Relaxed structures: P63/mcm Y5Si3(10-10) on R-3 Ba2BiSbO6(10-14)

1 cell of Y5Si3(10-10) on 1 of Ba2BiSbO6(10-14), with [0001] along [1-210]; the film is strained by +1.2% and −4.9% in the plane and +0.8% along its normal. The learned potential PET-MAD placed the film on the substrate, for up to three pairs of terminations. DFT then relaxed up to 6 Å on each side of the interface, with the rest of the substrate held and the rest of the film rigid, and the same atoms of each slab alone.

The interface (12 Ba, 6 Bi, 36 O, 6 Sb, 12 Si and 20 Y atoms), relaxed in r2SCAN+rVV10:
92
Lattice="6.0659 0 0 0 8.5422 0 0 0 46.08" pbc="T T F"
O 5.396 4.119 6.771
O 1.695 8.339 6.815
Bi 3.547 4.129 7.614
Ba 0.396 2.036 7.854
Ba 0.324 6.267 7.856
O 3.193 1.845 8.045
O 3.432 6.407 8.037
Sb 3.156 8.389 8.03
O 5.016 8.485 8.647
O 4.513 4.008 9.531
O 1.39 4.275 9.539
O 2.099 8.314 9.666
Ba 3.041 2.074 10.885
O 0.227 2.156 10.904
Sb 6.047 4.146 10.882
Ba 3.047 6.1 10.886
O 5.822 6.135 10.924
Bi 0.089 8.407 10.914
O 4.528 3.924 12.167
O 1.783 8.226 12.369
O 1.25 4.332 12.452
O 4.571 0.093 12.655
O 2.745 1.868 13.894
Ba 0 2.033 13.905
Bi 3.033 4.162 13.914
Ba 0 6.291 13.924
O 3.321 6.456 13.935
Sb 3.033 8.433 13.914
O 1.495 8.231 15.174
O 4.816 3.991 15.376
O 4.283 0.098 15.459
O 1.538 4.4 15.662
Ba 3.033 2.056 16.931
O 0.288 2.221 16.942
Sb 0 4.198 16.921
O 5.778 6.175 16.901
Ba 3.033 6.34 16.912
Bi 0 8.469 16.921
O 4.528 3.996 18.181
O 1.783 8.299 18.383
O 1.25 4.405 18.466
O 4.571 0.165 18.669
O 3.329 6.466 19.811
O 2.776 1.939 19.923
Bi 3.004 4.248 19.874
Sb 3.04 8.473 19.924
Ba 0.019 6.489 19.971
Ba 0.003 1.891 20.051
O 1.557 8.276 21.181
O 4.325 0.063 21.4
O 1.396 4.664 21.702
O 4.589 4.205 21.822
Ba 3.041 1.97 22.722
O 0.42 2.173 22.694
Ba 3.072 6.592 22.786
Sb 0.063 4.117 23.062
Bi 5.872 0.797 24.396
O 4.506 5.671 24.856
O 1.599 5.971 24.852
O 3.036 2.783 25.67
Y 5.99 6.64 25.888
Y 2.932 4.968 26.069
Y 1.737 1.521 26.839
Y 4.715 2.251 26.923
Si 3.735 7.954 27.656
Si 0.526 4.282 27.796
Si 5.849 0.065 28.843
Si 2.805 3.542 28.997
Y 4.654 5.806 29.442
Y 1.646 6.334 29.45
Y 3.206 0.85 30.136
Y 0.157 2.756 30.181
Y 3.106 3.897 31.916
Si 0.073 5.12 31.915
Si 3.107 7.025 31.913
Y 0.074 8.248 31.914
Y 3.107 0.751 33.72
Y 0.074 2.85 33.721
Y 1.59 6.071 34.369
Y 4.622 6.075 34.368
Si 0.076 0.126 34.755
Si 3.109 3.475 34.756
Si 0.075 4.425 36.524
Si 3.109 7.717 36.528
Y 1.59 1.8 36.76
Y 4.625 1.799 36.762
Y 3.108 5.006 37.439
Y 0.075 7.133 37.438
Si 0.067 0.745 39.13
Si 3.106 2.847 39.123
Y 3.097 0.013 39.347
Y 0.081 3.586 39.342

The strained slab of P63/mcm Y5Si3(10-10) alone (12 Si and 20 Y atoms), relaxed in r2SCAN+rVV10:
32
Lattice="6.0659 0 0 0 8.5422 0 0 0 25.92" pbc="T T F"
Y 3.122 4.97 6.538
Y 0.089 7.264 6.538
Y 1.605 1.847 7.063
Y 4.638 1.845 7.058
Si 0.089 4.513 7.279
Si 3.123 7.721 7.279
Si 0.088 0.193 9.1
Si 3.122 3.499 9.101
Y 1.605 6.117 9.469
Y 4.638 6.117 9.472
Y 3.122 0.796 10.116
Y 0.088 2.896 10.117
Y 3.12 3.942 11.94
Si 0.087 5.165 11.939
Si 3.121 7.07 11.937
Y 0.089 8.293 11.937
Y 3.121 0.796 13.743
Y 0.088 2.895 13.744
Y 1.604 6.116 14.393
Y 4.637 6.12 14.392
Si 0.09 0.171 14.779
Si 3.123 3.52 14.779
Si 0.089 4.47 16.547
Si 3.123 7.762 16.551
Y 1.605 1.845 16.783
Y 4.64 1.844 16.786
Y 3.122 5.051 17.462
Y 0.089 7.178 17.462
Si 3.121 2.892 19.147
Si 0.081 0.79 19.153
Y 3.112 0.058 19.37
Y 0.095 3.631 19.366

The interface (12 Ba, 6 Bi, 36 O, 6 Sb, 12 Si and 20 Y atoms), relaxed in r2SCAN+rVV10:
92
Lattice="6.0659 0 0 0 8.5422 0 0 0 46.08" pbc="T T F"
O 0.736 4.128 6.863
O 4.372 8.415 6.886
Bi 2.575 4.116 7.73
Ba 5.756 1.985 7.855
Ba 5.702 6.211 7.892
O 2.7 1.833 8.107
O 2.851 6.399 8.136
Sb 2.926 8.392 8.113
O 1.05 8.336 8.686
O 4.803 3.992 9.406
O 1.66 4.204 9.71
O 3.954 8.436 9.772
Ba 2.998 2.089 10.95
Sb 6.058 4.117 10.893
O 5.865 6.109 10.901
Bi 6.021 8.407 10.932
O 0.227 2.135 10.973
Ba 3.03 6.146 10.956
O 4.528 3.924 12.18
O 1.783 8.226 12.382
O 1.25 4.332 12.465
O 4.571 0.093 12.667
O 2.745 1.868 13.906
Ba 0 2.033 13.917
Bi 3.033 4.162 13.927
Ba 0 6.291 13.936
O 3.321 6.456 13.947
Sb 3.033 8.433 13.927
O 1.495 8.231 15.186
O 4.816 3.991 15.389
O 4.283 0.098 15.472
O 1.538 4.4 15.674
Ba 3.033 2.056 16.943
Sb 0 4.198 16.934
O 5.778 6.175 16.913
Ba 3.033 6.34 16.924
Bi 0 8.469 16.934
O 0.288 2.221 16.954
O 4.528 3.996 18.194
O 1.783 8.299 18.396
O 1.25 4.405 18.479
O 4.571 0.165 18.681
O 2.746 1.984 19.817
Bi 2.996 4.204 19.876
O 3.242 6.501 19.926
Sb 3.021 8.52 19.92
Ba 6.046 1.942 20.031
Ba 6.024 6.572 20.065
O 1.534 8.418 21.201
O 4.306 0.118 21.38
O 4.855 3.568 21.767
O 1.593 4.33 21.884
O 5.481 6.147 22.692
Ba 2.932 6.637 22.724
Ba 2.998 1.942 22.805
Sb 0.001 4.341 23.079
Bi 5.981 8.315 24.028
O 0.725 1.866 24.132
O 3.975 3.194 24.92
O 2.853 6.466 25.613
Y 5.761 2.459 25.821
Y 2.9 4.366 26.203
Y 4.204 7.734 26.737
Y 1.224 7.246 26.818
Si 5.602 5.016 27.469
Si 2.276 1.484 27.591
Si 0.026 0.804 28.731
Si 2.923 5.921 28.997
Y 1.235 3.564 29.321
Y 4.255 3.149 29.365
Y 5.748 6.607 30.001
Y 2.683 0.032 30.063
Y 5.806 1.177 31.825
Si 2.773 2.399 31.824
Si 5.806 4.305 31.822
Y 2.774 5.528 31.823
Y 2.773 0.13 33.63
Y 5.806 6.573 33.629
Y 1.256 3.355 34.277
Y 4.29 3.351 34.278
Si 5.808 0.755 34.665
Si 2.775 5.948 34.664
Si 2.774 1.705 36.433
Si 5.809 4.997 36.437
Y 1.259 7.621 36.671
Y 4.29 7.622 36.668
Y 5.808 2.286 37.348
Y 2.775 4.413 37.347
Si 5.806 0.127 39.032
Si 2.766 6.567 39.039
Y 2.78 0.865 39.251
Y 5.797 5.835 39.256

The interface (12 Ba, 6 Bi, 36 O, 6 Sb, 12 Si and 20 Y atoms), relaxed in r2SCAN+rVV10:
92
Lattice="6.0659 0 0 0 8.5422 0 0 0 46.08" pbc="T T F"
O 5.396 4.119 6.591
O 1.695 8.339 6.635
Bi 3.547 4.129 7.433
Ba 0.396 2.036 7.674
Ba 0.324 6.267 7.676
Sb 3.156 8.389 7.849
O 3.193 1.845 7.865
O 3.432 6.407 7.857
O 5.016 8.485 8.466
O 4.513 4.008 9.351
O 1.39 4.275 9.359
O 2.099 8.314 9.486
Ba 3.041 2.074 10.705
O 0.227 2.156 10.724
Sb 6.047 4.146 10.702
Ba 3.047 6.1 10.706
O 5.822 6.135 10.743
Bi 0.089 8.407 10.734
O 4.528 3.924 11.987
O 1.783 8.226 12.189
O 1.25 4.332 12.272
O 4.571 0.093 12.474
O 2.745 1.868 13.714
Ba 0 2.033 13.725
Bi 3.033 4.162 13.734
Ba 0 6.291 13.743
Sb 3.033 8.433 13.734
O 3.321 6.456 13.755
O 1.495 8.231 14.994
O 4.816 3.991 15.196
O 4.283 0.098 15.279
O 1.538 4.4 15.481
Sb 0 4.198 16.741
O 5.778 6.175 16.721
Ba 3.033 6.34 16.732
Bi 0 8.469 16.741
Ba 3.033 2.056 16.75
O 0.288 2.221 16.762
O 4.528 3.996 18.001
O 1.783 8.299 18.203
O 1.25 4.405 18.286
O 4.571 0.165 18.488
O 2.754 1.988 19.615
Bi 3.029 4.182 19.68
Sb 3.039 8.534 19.744
O 3.277 6.528 19.773
Ba 0.02 6.581 19.766
Ba 6.063 1.915 19.909
O 1.569 8.44 21.036
O 4.298 0.189 21.239
O 4.698 3.7 21.402
O 1.583 4.187 21.73
O 5.686 6.239 22.297
Ba 3.075 6.588 22.499
Ba 2.954 1.899 22.677
Sb 5.971 4.394 22.719
O 0.355 1.872 23.491
Bi 0.203 8.267 24.063
Y 5.822 2.815 25.314
O 3.884 1.878 25.583
O 1.309 4.234 25.821
Si 4.204 5.679 26.563
Si 1.018 0.407 26.653
Y 4.138 0.018 26.76
Y 2.748 3.105 26.887
Y 1.101 5.991 27
Y 1.021 1.158 29.265
Y 4.301 4.979 29.273
Si 4.13 1.95 29.387
Si 1.197 4.146 29.434
Y 1.161 6.264 31.243
Y 4.162 8.4 31.224
Y 2.655 3.061 31.789
Y 5.688 3.057 31.79
Si 1.139 0.447 32.205
Si 4.174 5.668 32.207
Si 4.168 1.396 33.828
Si 1.143 4.72 33.831
Y 2.656 7.329 34.248
Y 5.687 7.328 34.246
Y 1.136 2.011 34.884
Y 4.172 4.102 34.886
Y 4.17 0.977 36.667
Y 1.136 5.133 36.669
Si 4.17 6.327 36.705
Si 1.133 8.326 36.703
Y 1.131 2.041 38.679
Y 4.167 4.067 38.677
Y 2.652 7.33 39.075
Y 5.687 7.327 39.084
Si 4.172 1.252 39.467
Si 1.14 4.858 39.466

The strained slab of P63/mcm Y5Si3(10-10) alone (12 Si and 20 Y atoms), relaxed in r2SCAN+rVV10:
32
Lattice="6.0659 0 0 0 8.5422 0 0 0 25.92" pbc="T T F"
Si 1.135 0.712 6.488
Si 4.166 5.604 6.487
Y 2.65 3.159 6.944
Y 5.684 3.158 6.937
Y 1.133 6.414 7.292
Y 4.166 8.444 7.292
Y 1.133 0.943 9.291
Si 4.168 2.188 9.296
Si 1.132 4.13 9.296
Y 4.168 5.373 9.292
Y 1.135 6.376 11.08
Y 4.167 8.483 11.079
Y 2.651 3.161 11.731
Y 5.684 3.158 11.732
Si 1.135 0.548 12.148
Si 4.17 5.769 12.149
Si 4.164 1.497 13.771
Si 1.139 4.821 13.774
Y 2.652 7.43 14.191
Y 5.683 7.429 14.188
Y 1.132 2.112 14.827
Y 4.168 4.203 14.828
Y 4.166 1.078 16.609
Y 1.131 5.234 16.611
Si 4.166 6.428 16.647
Si 1.129 8.427 16.646
Y 1.127 2.142 18.622
Y 4.163 4.168 18.619
Y 2.648 7.431 19.017
Y 5.683 7.427 19.026
Si 4.168 1.353 19.41
Si 1.136 4.959 19.408
